Relaxed structures from a DFT study of a free-standing (111) film of 6 cation layers cut from cubic (fluorite, Fm-3m) CeO2; bare

They can include metastable forms, forms that only their symmetry keeps from distorting, and reference structures, such as a clean host or a free molecule. Many lattices were held, and may come from another functional. Learned potentials proposed many of the starting structures, and made any amorphous part.

A film (24 Ce and 48 O atoms), relaxed in r2SCAN+rVV10:
72
Lattice="7.6747 0 0 3.8374 6.6465 0 0 0 31.1" pbc="T T F"
O 0.007 0.008 6.978
O 3.845 0.008 6.978
O 1.927 3.33 6.978
O 5.764 3.332 6.978
Ce 1.927 1.117 7.738
Ce 5.764 1.116 7.738
Ce 3.846 4.44 7.738
Ce 7.682 4.44 7.738
O 3.845 2.223 8.529
O 7.682 2.223 8.529
O 5.764 5.547 8.528
O 9.601 5.546 8.528
O 1.926 1.115 10.052
O 5.764 1.115 10.052
O 3.845 4.438 10.052
O 7.682 4.439 10.052
Ce 3.845 2.223 10.849
Ce 7.682 2.223 10.849
Ce 5.764 5.546 10.849
Ce 9.601 5.546 10.849
O 0.008 0.007 11.632
O 3.845 0.007 11.632
O 1.926 3.33 11.632
O 5.764 3.33 11.632
O 3.845 2.222 13.201
O 7.682 2.222 13.201
O 5.764 5.545 13.201
O 9.601 5.546 13.201
Ce 0.008 0.007 13.983
Ce 3.845 0.007 13.983
Ce 1.926 3.33 13.983
Ce 5.764 3.33 13.983
O 1.926 1.114 14.767
O 5.764 1.114 14.767
O 3.845 4.437 14.767
O 7.682 4.437 14.767
O 0.008 0.006 16.333
O 3.845 0.006 16.333
O 1.926 3.329 16.333
O 5.764 3.329 16.333
Ce 1.926 1.113 17.117
Ce 5.764 1.113 17.117
Ce 3.845 4.437 17.117
Ce 7.682 4.436 17.117
O 3.845 2.221 17.899
O 7.682 2.221 17.899
O 5.763 5.544 17.899
O 9.601 5.544 17.899
O 1.926 1.112 19.468
O 5.764 1.112 19.468
O 3.845 4.435 19.468
O 7.682 4.435 19.468
Ce 3.845 2.22 20.251
Ce 7.682 2.22 20.251
Ce 5.763 5.543 20.251
Ce 9.601 5.543 20.251
O 0.007 0.004 21.048
O 3.845 0.004 21.048
O 1.926 3.327 21.048
O 5.763 3.327 21.048
O 3.845 2.219 22.571
O 7.682 2.219 22.571
O 5.764 5.542 22.571
O 9.601 5.542 22.571
Ce 0.008 0.002 23.362
Ce 3.846 0.003 23.362
Ce 1.926 3.326 23.362
Ce 5.764 3.326 23.362
O 1.926 1.111 24.122
O 5.763 1.111 24.122
O 3.845 4.434 24.122
O 7.682 4.434 24.122
